Relaxed structures: Pt3Sn(111) on Al2O3(0001) (corundum structure)

The metal film is strained to fit the substrate, and the learned potential PET-MAD placed it. DFT then relaxed the substrate's upper half and the film's two nearest planes, with the rest of the film rigid.

The substrate's slab alone (32 Al and 48 O atoms), relaxed in r2SCAN+rVV10:
80
Lattice="9.5042 0 0 -4.7521 8.2309 0 0 0 27.816" pbc="T T F"
Al -0.002 2.741 5.5
Al 4.75 2.741 5.5
Al -2.378 6.857 5.5
Al 2.374 6.857 5.5
O 1.569 0.101 5.658
O 6.321 0.101 5.658
O 3.876 1.307 5.658
O 8.628 1.307 5.658
O 1.678 2.702 5.659
O 6.43 2.702 5.659
O -0.807 4.216 5.658
O 3.945 4.216 5.658
O 1.5 5.422 5.658
O 6.252 5.422 5.658
O -0.698 6.817 5.659
O 4.054 6.817 5.659
Al 2.375 4.114 6.536
Al 7.127 4.114 6.536
Al -0.002 8.229 6.536
Al 4.75 8.229 6.536
Al 2.375 1.37 6.803
Al 7.127 1.37 6.803
Al -0.001 5.486 6.803
Al 4.751 5.486 6.803
O 0.735 1.281 7.804
O 5.487 1.281 7.804
O -1.635 2.836 7.804
O 3.117 2.836 7.804
O 0.897 4.111 7.804
O 5.649 4.111 7.804
O -1.641 5.396 7.804
O 3.111 5.396 7.804
O -4.011 6.952 7.804
O 0.742 6.952 7.804
O -1.479 8.226 7.804
O 3.273 8.226 7.804
Al 0 2.744 8.661
Al 4.752 2.744 8.661
Al -2.376 6.859 8.661
Al 2.376 6.859 8.661
Al 0 -0.001 9.115
Al 4.752 -0.001 9.115
Al -2.376 4.115 9.115
Al 2.376 4.115 9.115
O -0.735 1.46 9.988
O 4.017 1.46 9.988
O 1.478 2.749 9.988
O 6.23 2.749 9.988
O -0.745 4.021 9.988
O 4.007 4.021 9.988
O -3.111 5.575 9.988
O 1.641 5.575 9.988
O -0.898 6.864 9.988
O 3.854 6.864 9.988
O -3.121 8.136 9.988
O 1.631 8.136 9.988
Al 2.375 1.371 10.989
Al 7.127 1.371 10.989
Al -0.001 5.486 10.989
Al 4.751 5.486 10.989
Al -0.001 2.743 11.26
Al 4.751 2.743 11.26
Al -2.377 6.858 11.26
Al 2.375 6.858 11.26
O 3.071 0.039 12.133
O 7.823 0.039 12.133
O 0.874 1.434 12.133
O 5.626 1.434 12.133
O 3.18 2.639 12.133
O 7.932 2.639 12.133
O 0.695 4.155 12.133
O 5.447 4.155 12.133
O -1.502 5.549 12.133
O 3.25 5.549 12.133
O 0.804 6.754 12.133
O 5.556 6.754 12.133
Al 2.375 4.114 12.281
Al 7.127 4.114 12.281
Al -0.001 8.23 12.281
Al 4.751 8.23 12.281

The strained film alone (36 Pt and 12 Sn atoms), relaxed in r2SCAN+rVV10:
48
Lattice="9.5042 0 0 -4.7521 8.2309 0 0 0 27.816" pbc="T T F"
Sn 1.643 2.583 13.64
Sn 6.395 5.326 13.64
Sn 1.643 8.07 13.64
Pt 4.02 1.213 14.01
Pt 8.773 1.21 14.01
Pt 6.394 2.583 14.01
Pt -0.732 3.957 14.01
Pt 4.021 3.954 14.01
Pt 1.642 5.326 14.01
Pt -0.731 6.697 14.01
Pt 4.02 6.701 14.01
Pt -3.11 8.07 14.01
Sn 4.815 2.585 16.289
Sn 0.063 5.328 16.289
Sn 4.815 8.072 16.289
Pt 2.436 1.218 16.371
Pt 7.188 1.207 16.371
Pt 0.07 2.585 16.369
Pt 2.436 3.951 16.371
Pt 7.188 3.962 16.371
Pt 4.823 5.328 16.369
Pt -2.316 6.694 16.371
Pt 2.436 6.706 16.371
Pt 0.07 8.072 16.369
Pt 0.857 1.214 18.748
Pt 5.609 1.214 18.748
Pt 3.233 2.586 18.748
Sn 7.985 2.586 18.748
Pt 0.857 3.958 18.748
Pt 5.609 3.958 18.748
Pt -1.52 5.33 18.748
Sn 3.233 5.329 18.748
Pt 0.856 6.701 18.748
Pt 5.609 6.701 18.748
Sn -1.52 8.073 18.748
Pt 3.233 8.073 18.748
Pt 4.025 1.214 21.063
Pt 8.777 1.214 21.063
Sn 1.649 2.586 21.063
Pt 6.401 2.586 21.063
Pt -0.728 3.958 21.063
Pt 4.025 3.958 21.063
Pt 1.648 5.33 21.063
Sn 6.401 5.33 21.063
Pt -0.728 6.701 21.063
Pt 4.025 6.701 21.063
Pt -3.104 8.073 21.063
Sn 1.649 8.073 21.063
